Relaxed structures from a DFT study of an S vacancy near the interface of amorphous HfO2 on monolayer WS2

They can include metastable forms and reference structures, such as a clean host or a free molecule. Learned potentials proposed many of the starting structures, and made any amorphous part.

A reaction's end (H10Hf46O96S31W16, charge +2), relaxed in r2SCAN+rVV10:
199
Lattice="12.6808 0 0 0 10.9819 0 0 0 19.6542" pbc="T T T"
S 1.232 1.41 1.447
S 4.402 1.442 1.381
S 7.561 1.416 1.448
S 5.965 4.184 1.44
S 2.817 9.695 1.433
S 10.744 1.432 1.505
S 2.834 4.191 1.457
S 9.162 4.161 1.488
S 12.333 4.171 1.472
S 1.244 6.928 1.469
S 4.392 6.945 1.488
S 7.564 6.929 1.47
S 10.746 6.91 1.46
S 5.999 9.701 1.469
S 9.158 9.694 1.492
S 12.338 9.674 1.451
W 2.859 0.538 2.972
W 5.946 0.548 2.992
W 12.332 0.497 3.045
W 4.405 3.231 2.979
W 7.539 3.249 3.016
W 1.261 3.254 3.019
W 2.828 6.011 3.046
W 5.978 6.009 3.034
W 9.148 6.008 3.03
W 12.342 6.008 3.031
W 10.761 8.745 3.016
W 1.249 8.766 3.024
W 4.405 8.797 3.027
W 7.556 8.761 3.039
W 9.137 0.527 3.054
W 10.753 3.264 3.06
H 4.396 1.435 3.98
S 1.276 1.418 4.542
S 7.5 1.442 4.594
S 10.733 1.425 4.619
S 2.859 4.138 4.583
S 5.953 4.141 4.573
S 9.131 4.175 4.596
S 12.359 4.181 4.6
S 1.248 6.931 4.601
S 7.561 6.925 4.596
S 10.738 6.914 4.579
S 4.41 6.953 4.599
S 9.162 9.643 4.567
S 12.343 9.642 4.582
S 2.845 9.729 4.579
S 5.961 9.727 4.595
H 2.176 1.924 6.33
H 9.04 10.084 6.721
H 11.217 7.433 7.047
O 2.533 2.094 7.215
H 9.063 3.408 7.182
O 11.916 10.65 7.256
O 12.137 2.527 7.359
H 6.315 5.406 7.446
O 12.126 7.509 7.366
O 9.171 10.782 7.371
Hf 10.742 1.189 7.581
O 1.592 4.724 7.646
O 6.732 6.279 7.552
O 3.642 6.601 7.631
O 5.334 3.851 7.791
O 8.995 2.789 7.929
O 4.315 9.79 7.873
O 1.932 9.789 7.988
O 5.168 1.076 8.288
Hf 3.612 4.716 8.29
Hf 3.136 0.48 8.426
O 11.053 4.952 8.362
Hf 12.659 9.284 8.423
Hf 0.984 2.904 8.533
O 7.588 8.957 8.491
Hf 0.111 5.846 8.576
Hf 6.611 2.579 8.687
Hf 3.272 8.195 8.662
Hf 6.007 10.181 8.889
O 1.306 7.523 9.057
O 7.513 0.663 9.264
O 1.112 1.084 9.31
Hf 7.23 7.014 9.27
O 9.144 6.407 9.433
O 10.728 8.83 9.415
Hf 9.123 10.04 9.431
O 10.511 0.7 9.468
O 2.975 3.128 9.557
O 7.499 4.377 9.564
Hf 9.632 4.377 9.641
O 5.316 8.053 9.585
O 0.607 4.283 9.958
O 3.724 5.496 10.169
O 3.209 0.135 10.369
O 0.456 9.695 10.371
O 5.966 2.524 10.544
O 12.21 6.54 10.463
O 11.168 3.17 10.602
O 3.077 8.242 10.783
O 5.815 10.546 10.817
O 8.465 8.519 10.864
O 8.589 2.643 11.028
Hf 10.231 7.334 10.965
O 6.529 6.198 11.101
Hf 1.182 0.483 11.236
Hf 0.896 7.93 11.201
Hf 4.642 6.927 11.322
O 8.904 10.913 11.334
Hf 10.338 1.554 11.357
O 10.271 5.32 11.404
Hf 7.131 1.052 11.457
Hf 2.974 3.949 11.474
Hf 6.876 4.147 11.58
Hf 12.209 4.675 11.712
Hf 4.081 10.143 11.924
O 1.553 5.382 11.996
O 1.819 2.271 12.099
O 12.072 0.732 12.233
O 11.657 8.253 12.151
O 4.911 4.244 12.291
O 5.283 8.556 12.502
O 2.093 10.196 12.505
Hf 8.284 9.27 12.786
O 9.306 7.37 13.008
O 4.56 0.608 13.088
O 6.884 2.421 13.062
O 8.23 4.659 13.057
O 1.522 7.849 13.058
O 3.785 6.532 13.16
O 7.162 10.856 13.203
O 9.836 1.674 13.33
O 12.325 3.532 13.397
O 12.203 6.102 13.629
O 9.976 9.805 13.557
O 2.834 3.979 13.694
Hf 1.841 6.042 14.01
Hf 11.087 7.914 14.087
Hf 11.204 0.333 14.178
Hf 1.365 2.562 14.168
O 6.059 5.924 14.209
Hf 8.571 3.003 14.312
Hf 8.091 6.265 14.417
Hf 5.066 7.716 14.36
O 7.222 8.296 14.419
Hf 1.637 9.417 14.411
Hf 5.938 0.87 14.482
Hf 4.688 4.432 14.471
O 12.28 9.556 14.59
O 1.746 0.516 14.686
O 3.606 9.087 14.838
O 4.834 2.48 15.171
Hf 11.599 4.753 15.188
O 10.028 6.143 15.153
O 0.981 4.537 15.331
O 12.481 1.736 15.386
O 1.434 7.501 15.399
O 10.22 3.249 15.498
O 7.846 4.508 15.542
O 3.483 5.79 15.491
O 7.562 1.769 15.562
O 5.752 10.279 15.697
O 10.215 0.52 15.854
O 9.947 8.693 15.911
O 2.309 2.57 16.131
O 12.026 6.558 16.379
O 5.283 7.771 16.386
O 7.889 6.912 16.503
O 5.328 4.484 16.637
Hf 7.13 8.878 16.602
Hf 1.317 0.699 16.741
O 1.684 9.647 16.66
Hf 3.938 9.489 16.86
Hf 11.259 2.078 17.07
Hf 4.274 2.433 17.13
Hf 10.208 7.084 17.123
O 11.869 4.086 17.184
O 8.118 10.505 17.218
O 3.379 0.507 17.333
Hf 1.27 3.968 17.305
Hf 0.868 7.708 17.26
Hf 7.231 5.056 17.354
Hf 10.296 10.157 17.389
O 12.107 0.106 17.456
Hf 7.788 1.544 17.528
Hf 3.847 5.971 17.462
O 3.112 7.897 17.832
O 1.665 5.905 17.874
O 5.842 1.536 17.959
O 0.589 2.205 18.044
O 11.648 8.426 17.967
O 3.293 3.978 18.084
O 9.78 1.277 18.236
O 7.84 3.425 18.196
O 5.695 9.418 18.162
O 9.214 5.636 18.258
O 9.002 8.476 18.291
H 5.89 10.311 18.49
H 9.597 4.822 18.603
O 5.707 6.114 18.55
H 5.867 6.997 18.909
H 8.877 8.244 19.215

A reaction's end (H10Hf46O96S31W16, charge +2), relaxed in r2SCAN+rVV10:
199
Lattice="12.6808 0 0 0 10.9819 0 0 0 19.6542" pbc="T T T"
S 1.417 1.192 1.517
S 4.563 1.221 1.478
S 7.723 1.186 1.482
S 10.928 1.196 1.532
S 9.332 3.942 1.505
S 12.54 3.945 1.533
S 6.104 3.958 1.524
S 7.723 6.707 1.525
S 10.937 6.69 1.508
S 12.53 9.443 1.523
S 2.995 9.473 1.53
S 6.164 9.461 1.535
S 3.009 3.96 1.599
S 1.446 6.699 1.563
S 4.553 6.717 1.594
S 9.34 9.451 1.551
W 3.007 0.322 3.076
W 6.137 0.32 3.055
W 9.312 0.303 3.088
W 12.517 0.281 3.106
W 1.426 2.999 3.129
W 4.577 2.975 3.099
W 7.716 3.025 3.051
W 10.923 3.038 3.079
W 6.156 5.79 3.113
W 9.326 5.786 3.062
W 12.52 5.782 3.096
W 1.424 8.543 3.114
W 7.736 8.534 3.104
W 10.943 8.518 3.079
W 4.58 8.577 3.123
W 3.011 5.797 3.171
H 4.581 1.246 4.069
S 7.693 1.223 4.635
S 10.896 1.217 4.641
S 9.315 3.95 4.618
S 10.906 6.681 4.631
S 9.347 9.43 4.626
S 1.432 1.179 4.671
S 6.188 3.93 4.652
S 12.488 3.95 4.658
S 1.397 6.721 4.697
S 4.609 6.739 4.707
S 7.76 6.699 4.657
S 12.508 9.433 4.658
S 3.015 9.507 4.673
S 6.152 9.511 4.667
S 2.877 3.983 4.805
H 4.085 3.203 5.014
H 9.087 10.113 6.731
O 2.446 2.076 7.175
H 9.033 3.459 7.186
H 11.088 7.468 7.185
O 11.841 10.682 7.239
O 12.035 2.606 7.296
O 9.103 10.855 7.345
H 6.251 5.488 7.448
O 12.031 7.552 7.376
O 6.666 6.366 7.532
Hf 10.696 1.234 7.603
O 1.565 4.814 7.584
O 3.593 6.685 7.601
O 5.271 3.931 7.742
O 4.268 9.847 7.804
O 8.928 2.84 7.927
O 1.862 9.828 7.937
O 5.126 1.149 8.234
Hf 3.055 0.569 8.317
Hf 1.008 2.906 8.333
Hf 3.561 4.799 8.296
O 10.965 5.026 8.333
Hf 12.606 9.326 8.415
O 7.524 9.029 8.474
Hf 0.059 5.864 8.571
Hf 3.214 8.275 8.637
Hf 6.542 2.645 8.667
Hf 5.936 10.261 8.852
O 1.251 7.565 9.038
O 7.456 0.74 9.245
O 1.002 1.162 9.28
Hf 7.161 7.093 9.264
O 9.071 6.482 9.425
O 10.653 8.89 9.404
Hf 9.05 10.105 9.429
O 10.459 0.741 9.48
O 7.423 4.459 9.544
O 2.934 3.247 9.562
Hf 9.561 4.449 9.623
O 5.253 8.142 9.572
O 0.547 4.306 9.883
O 3.671 5.608 10.16
O 3.124 0.228 10.313
O 12.147 6.593 10.443
O 0.404 9.75 10.356
O 5.894 2.601 10.521
O 11.082 3.237 10.579
O 3.012 8.335 10.765
O 5.747 10.63 10.781
O 8.396 8.591 10.855
O 8.513 2.717 11.015
Hf 10.168 7.399 10.954
O 6.46 6.283 11.095
Hf 1.119 0.577 11.191
Hf 0.841 7.981 11.182
O 8.828 0.005 11.325
Hf 10.267 1.627 11.349
Hf 4.578 7.03 11.318
Hf 7.055 1.128 11.44
Hf 2.907 4.039 11.449
O 10.214 5.385 11.387
Hf 6.805 4.225 11.561
Hf 12.161 4.719 11.642
Hf 3.997 10.249 11.865
O 1.484 5.482 11.956
O 1.751 2.36 12.086
O 11.598 8.317 12.133
O 12.006 0.815 12.22
O 4.846 4.325 12.284
O 5.2 8.663 12.494
O 2.032 10.306 12.493
Hf 8.226 9.357 12.775
O 4.504 0.702 13.047
O 6.819 2.502 13.046
O 8.152 4.746 13.045
O 9.244 7.452 12.998
O 1.473 7.944 13.039
O 3.727 6.617 13.162
O 7.096 10.938 13.192
O 9.77 1.757 13.322
O 12.269 3.629 13.373
O 9.922 9.891 13.539
O 12.159 6.203 13.642
O 2.756 4.08 13.681
Hf 1.762 6.131 13.992
Hf 1.301 2.652 14.149
Hf 11.031 7.997 14.069
Hf 11.148 0.42 14.163
O 5.99 6.023 14.219
Hf 8.504 3.089 14.294
Hf 8.024 6.352 14.405
Hf 5.005 7.824 14.35
O 7.16 8.387 14.41
Hf 1.581 9.514 14.39
Hf 5.862 0.96 14.455
Hf 4.612 4.532 14.452
O 12.221 9.642 14.579
O 1.69 0.608 14.684
O 3.537 9.174 14.849
O 9.963 6.232 15.142
O 4.766 2.577 15.156
Hf 11.537 4.842 15.17
O 0.912 4.624 15.326
O 12.419 1.827 15.374
O 1.369 7.593 15.386
O 7.49 1.862 15.546
O 10.154 3.337 15.482
O 7.785 4.595 15.536
O 3.402 5.869 15.495
O 5.688 10.372 15.686
O 10.152 0.612 15.842
O 9.877 8.787 15.901
O 2.249 2.665 16.127
O 11.955 6.646 16.378
O 5.223 7.869 16.388
O 7.824 7.001 16.494
O 5.261 4.572 16.641
Hf 7.066 8.975 16.594
Hf 1.257 0.79 16.734
O 1.619 9.738 16.66
Hf 3.87 9.579 16.861
Hf 11.195 2.168 17.058
Hf 4.21 2.534 17.118
Hf 10.134 7.174 17.109
O 11.802 4.172 17.175
Hf 0.796 7.8 17.241
O 8.051 10.607 17.213
O 3.317 0.602 17.333
Hf 1.203 4.058 17.297
Hf 7.165 5.147 17.343
O 12.041 0.197 17.448
Hf 10.23 10.247 17.37
Hf 7.726 1.643 17.508
Hf 3.778 6.058 17.455
O 3.051 7.986 17.84
O 1.593 5.999 17.867
O 5.78 1.637 17.96
O 0.529 2.293 18.044
O 11.568 8.517 17.963
O 3.223 4.071 18.096
O 9.715 1.382 18.233
O 7.77 3.522 18.204
O 5.629 9.534 18.169
O 9.153 5.73 18.267
O 8.91 8.568 18.271
H 5.822 10.44 18.464
H 9.536 4.9 18.576
O 5.649 6.21 18.557
H 5.804 7.114 18.862
H 8.793 8.352 19.2

A reaction's end (H10Hf46O96S31W16, charge +2), relaxed in r2SCAN+rVV10:
199
Lattice="12.6808 0 0 0 10.9819 0 0 0 19.6542" pbc="T T T"
S 4.397 1.489 1.496
S 7.568 1.461 1.469
S 10.755 1.484 1.533
S 2.825 4.235 1.519
S 5.966 4.244 1.474
S 9.164 4.206 1.515
S 12.354 4.207 1.534
S 1.26 6.958 1.53
S 7.566 6.975 1.504
S 10.758 6.951 1.49
S 5.993 9.737 1.508
S 9.166 9.733 1.512
S 12.369 9.723 1.502
S 1.275 1.469 1.569
S 4.393 6.997 1.555
S 2.835 9.763 1.571
W 5.988 0.573 3.032
W 4.408 3.318 3.032
W 7.541 3.294 3.046
W 10.768 8.789 3.043
W 9.147 0.569 3.073
W 12.326 0.56 3.094
W 1.255 3.289 3.123
W 10.749 3.311 3.096
W 2.835 6.044 3.118
W 5.993 6.057 3.081
W 9.154 6.053 3.058
W 12.34 6.053 3.082
W 1.249 8.782 3.09
W 4.407 8.834 3.114
W 7.562 8.809 3.074
W 2.894 0.625 3.173
H 4.081 1.375 4.409
S 7.519 1.487 4.619
S 10.714 1.474 4.65
S 5.97 4.187 4.612
S 9.131 4.224 4.628
S 7.579 6.973 4.631
S 10.731 6.965 4.613
S 9.176 9.692 4.588
S 12.333 9.686 4.627
S 5.988 9.771 4.649
S 1.161 1.484 4.689
S 2.869 4.182 4.665
S 12.333 4.239 4.664
S 1.238 6.951 4.664
S 4.433 6.979 4.665
S 2.815 9.679 4.684
H 3.313 1.005 4.89
H 9.104 10.104 6.742
O 2.494 1.972 7.148
H 9.08 3.422 7.193
H 11.142 7.412 7.18
O 12.1 2.564 7.276
O 11.884 10.651 7.263
O 12.084 7.499 7.376
O 9.153 10.833 7.368
H 6.325 5.422 7.453
O 6.736 6.304 7.532
Hf 10.746 1.21 7.623
O 1.62 4.76 7.58
O 3.649 6.637 7.588
O 5.343 3.881 7.753
O 4.314 9.787 7.81
O 8.986 2.797 7.931
O 1.908 9.766 7.953
O 5.176 1.089 8.241
Hf 3.104 0.504 8.329
Hf 1.08 2.847 8.309
Hf 3.622 4.751 8.269
O 11.016 4.972 8.34
Hf 12.648 9.275 8.419
O 7.575 8.982 8.473
Hf 0.113 5.803 8.572
Hf 3.261 8.213 8.643
Hf 6.591 2.588 8.675
Hf 5.983 10.205 8.861
O 1.301 7.504 9.043
O 7.503 0.685 9.261
O 1.052 1.116 9.284
Hf 7.212 7.046 9.264
O 9.121 6.43 9.428
O 10.7 8.84 9.408
Hf 9.1 10.06 9.437
O 10.506 0.698 9.496
O 2.995 3.189 9.533
O 7.477 4.399 9.553
Hf 9.61 4.4 9.629
O 5.302 8.083 9.573
O 0.608 4.243 9.884
O 3.708 5.559 10.138
O 3.168 0.172 10.326
O 12.192 6.536 10.443
O 0.449 9.694 10.36
O 5.939 2.547 10.529
O 11.129 3.185 10.582
O 3.062 8.277 10.773
O 5.791 10.574 10.789
O 8.443 8.54 10.856
O 8.558 2.663 11.03
Hf 10.216 7.347 10.957
O 6.512 6.229 11.092
Hf 1.161 0.521 11.193
Hf 0.889 7.921 11.183
Hf 4.625 6.959 11.32
O 8.876 10.935 11.336
Hf 7.098 1.074 11.448
Hf 10.311 1.579 11.363
Hf 2.938 3.986 11.424
O 10.261 5.333 11.393
Hf 6.85 4.172 11.564
Hf 12.208 4.665 11.638
Hf 4.039 10.184 11.871
O 1.529 5.438 11.95
O 1.792 2.31 12.077
O 11.645 8.261 12.136
O 12.051 0.762 12.231
O 4.88 4.292 12.265
O 5.252 8.599 12.489
O 2.074 10.25 12.497
Hf 8.27 9.303 12.777
O 9.287 7.398 13.001
O 1.515 7.89 13.042
O 4.546 0.639 13.055
O 6.854 2.453 13.055
O 8.198 4.693 13.051
O 3.77 6.565 13.168
O 7.142 10.885 13.2
O 9.812 1.702 13.335
O 12.314 3.577 13.372
O 9.964 9.834 13.548
O 12.206 6.15 13.646
O 2.797 4.025 13.668
Hf 1.805 6.075 13.992
Hf 1.344 2.599 14.145
Hf 11.076 7.942 14.072
Hf 11.19 0.363 14.172
O 6.035 5.966 14.215
Hf 8.545 3.037 14.302
Hf 5.049 7.768 14.347
Hf 4.651 4.478 14.443
Hf 8.069 6.299 14.41
O 7.205 8.333 14.413
Hf 1.624 9.459 14.39
Hf 5.904 0.907 14.458
O 12.265 9.585 14.585
O 1.729 0.554 14.682
O 3.584 9.123 14.843
O 10.009 6.183 15.147
O 4.809 2.527 15.155
Hf 11.581 4.789 15.172
O 0.956 4.567 15.325
O 12.461 1.774 15.377
O 1.42 7.537 15.388
O 10.197 3.285 15.487
O 7.832 4.546 15.543
O 3.442 5.802 15.495
O 7.533 1.806 15.553
O 5.733 10.317 15.691
O 10.194 0.556 15.852
O 9.926 8.734 15.914
O 2.292 2.61 16.125
O 12.006 6.588 16.384
O 5.262 7.809 16.383
O 7.867 6.954 16.505
O 5.308 4.521 16.641
Hf 7.106 8.921 16.591
Hf 1.302 0.737 16.732
O 1.667 9.685 16.657
Hf 3.914 9.524 16.857
Hf 11.239 2.115 17.059
Hf 4.256 2.479 17.118
Hf 10.188 7.121 17.116
O 11.848 4.118 17.177
Hf 0.85 7.744 17.245
O 8.096 10.542 17.23
O 3.364 0.547 17.326
Hf 1.25 4.004 17.296
Hf 7.205 5.097 17.348
Hf 10.28 10.192 17.384
O 12.089 0.146 17.453
Hf 7.767 1.585 17.515
Hf 3.823 6.003 17.455
O 3.092 7.933 17.839
O 1.644 5.94 17.877
O 5.823 1.581 17.964
O 0.575 2.241 18.046
O 11.635 8.463 17.966
O 3.272 4.01 18.094
O 9.759 1.323 18.239
O 7.816 3.468 18.198
O 5.675 9.459 18.166
O 9.195 5.681 18.27
O 8.997 8.514 18.305
H 5.871 10.36 18.474
H 9.577 4.849 18.574
O 5.679 6.159 18.566
H 5.832 7.064 18.87
H 8.883 8.253 19.222

A reaction's end (H10Hf46O96S31W16, charge +2), relaxed in r2SCAN+rVV10:
199
Lattice="12.6808 0 0 0 10.9819 0 0 0 19.6542" pbc="T T T"
S 1.314 1.362 1.499
S 4.465 1.396 1.461
S 7.612 1.367 1.516
S 10.823 1.377 1.538
S 2.903 4.141 1.517
S 6.028 4.147 1.487
S 9.232 4.115 1.516
S 12.421 4.117 1.518
S 1.324 6.878 1.524
S 7.628 6.895 1.52
S 10.825 6.864 1.493
S 2.891 9.646 1.503
S 9.225 9.642 1.542
S 12.421 9.626 1.501
S 4.457 6.905 1.558
S 6.053 9.652 1.569
W 4.476 3.202 3.044
W 2.91 0.486 3.054
W 5.988 0.517 3.08
W 9.216 0.48 3.094
W 12.419 0.456 3.093
W 1.338 3.19 3.086
W 7.614 3.209 3.06
W 10.828 3.215 3.089
W 2.893 5.955 3.113
W 6.05 5.964 3.092
W 9.226 5.963 3.062
W 12.415 5.957 3.075
W 1.319 8.713 3.086
W 4.457 8.745 3.117
W 7.643 8.713 3.108
W 10.84 8.695 3.059
H 4.508 1.37 4.051
S 1.35 1.372 4.641
S 10.813 1.385 4.65
S 6.034 4.101 4.629
S 9.216 4.135 4.627
S 12.423 4.13 4.644
S 7.654 6.86 4.649
S 10.813 6.862 4.618
S 9.263 9.601 4.619
S 12.412 9.6 4.634
S 7.622 1.425 4.65
S 2.927 4.077 4.653
S 1.307 6.874 4.661
S 4.469 6.878 4.673
S 2.89 9.675 4.658
S 6.037 9.507 4.775
H 5.964 10.969 4.94
H 9.14 10.087 6.753
O 2.471 2.005 7.176
H 9.061 3.421 7.195
H 11.122 7.415 7.19
O 12.073 2.567 7.29
O 11.857 10.642 7.253
O 12.065 7.504 7.38
O 9.124 10.833 7.361
H 6.297 5.435 7.457
O 6.711 6.316 7.535
Hf 10.727 1.207 7.62
O 1.598 4.765 7.588
O 3.633 6.636 7.6
O 5.324 3.885 7.764
O 4.306 9.789 7.798
O 8.963 2.794 7.931
O 1.894 9.774 7.94
O 5.166 1.09 8.232
Hf 3.086 0.513 8.318
Hf 1.048 2.853 8.326
Hf 3.599 4.745 8.278
O 10.999 4.977 8.342
Hf 12.635 9.28 8.417
O 7.554 8.984 8.476
Hf 0.097 5.812 8.575
Hf 3.246 8.22 8.64
Hf 6.578 2.594 8.676
Hf 5.964 10.206 8.871
O 1.284 7.514 9.042
O 7.488 0.684 9.263
O 1.029 1.114 9.286
Hf 7.196 7.047 9.27
O 9.105 6.436 9.43
O 10.682 8.844 9.408
Hf 9.081 10.063 9.439
O 10.49 0.699 9.495
O 2.974 3.193 9.551
O 7.463 4.406 9.555
Hf 9.596 4.404 9.632
O 5.285 8.093 9.578
O 0.588 4.254 9.892
O 3.695 5.558 10.148
O 3.156 0.169 10.315
O 12.179 6.544 10.447
O 0.433 9.698 10.358
O 5.927 2.548 10.53
O 11.114 3.189 10.586
O 3.044 8.28 10.771
O 5.777 10.581 10.798
O 8.425 8.543 10.859
O 8.545 2.665 11.03
Hf 10.201 7.352 10.957
O 6.492 6.232 11.095
Hf 1.148 0.524 11.193
Hf 0.874 7.93 11.185
Hf 4.606 6.966 11.32
O 8.863 10.936 11.339
Hf 10.3 1.58 11.362
Hf 2.929 3.988 11.436
O 10.246 5.338 11.393
Hf 7.089 1.078 11.451
Hf 6.836 4.175 11.566
Hf 12.194 4.671 11.645
Hf 4.023 10.189 11.871
O 1.515 5.435 11.958
O 1.781 2.308 12.084
O 11.629 8.267 12.139
O 12.038 0.763 12.231
O 4.87 4.284 12.275
O 5.23 8.604 12.495
O 2.058 10.249 12.495
Hf 8.255 9.304 12.781
O 9.273 7.4 13.003
O 1.501 7.889 13.044
O 4.526 0.638 13.062
O 6.841 2.453 13.055
O 8.184 4.694 13.051
O 3.755 6.564 13.166
O 7.127 10.886 13.202
O 9.799 1.703 13.335
O 12.299 3.576 13.375
O 12.189 6.149 13.644
O 9.95 9.835 13.551
O 2.785 4.024 13.677
Hf 1.792 6.075 13.995
Hf 1.33 2.598 14.148
Hf 11.062 7.943 14.074
Hf 11.177 0.364 14.172
O 6.021 5.966 14.217
Hf 8.531 3.036 14.301
Hf 4.64 4.476 14.448
Hf 8.054 6.299 14.411
Hf 5.032 7.766 14.351
O 7.189 8.333 14.416
Hf 1.611 9.459 14.393
Hf 5.888 0.904 14.461
O 12.251 9.585 14.588
O 1.716 0.553 14.685
O 3.569 9.122 14.851
O 9.993 6.179 15.147
O 4.796 2.524 15.157
Hf 11.566 4.788 15.172
O 0.942 4.568 15.326
O 12.447 1.773 15.379
O 1.405 7.538 15.389
O 10.183 3.284 15.488
O 7.817 4.544 15.543
O 3.433 5.809 15.495
O 7.52 1.804 15.552
O 5.718 10.319 15.7
O 10.181 0.555 15.852
O 9.908 8.732 15.914
O 2.278 2.608 16.127
O 11.99 6.591 16.38
O 5.25 7.809 16.388
O 7.853 6.95 16.506
O 5.294 4.519 16.642
Hf 7.093 8.918 16.596
Hf 1.287 0.736 16.735
O 1.652 9.684 16.662
Hf 3.901 9.524 16.864
Hf 11.224 2.114 17.061
Hf 4.242 2.478 17.119
Hf 10.172 7.119 17.116
O 11.832 4.119 17.177
Hf 0.834 7.744 17.245
O 8.082 10.541 17.231
O 3.348 0.547 17.336
Hf 1.234 4.003 17.296
Hf 7.193 5.093 17.349
Hf 10.265 10.191 17.383
O 12.073 0.144 17.455
Hf 7.754 1.583 17.512
Hf 3.81 6.003 17.456
O 3.08 7.931 17.841
O 1.629 5.94 17.873
O 5.81 1.583 17.964
O 0.558 2.241 18.045
O 11.615 8.462 17.966
O 3.257 4.011 18.093
O 9.744 1.324 18.24
O 7.804 3.465 18.202
O 5.662 9.453 18.179
O 9.181 5.681 18.275
O 8.974 8.512 18.303
H 5.862 10.351 18.492
H 9.564 4.849 18.579
O 5.671 6.154 18.567
H 5.825 7.061 18.864
H 8.861 8.244 19.218
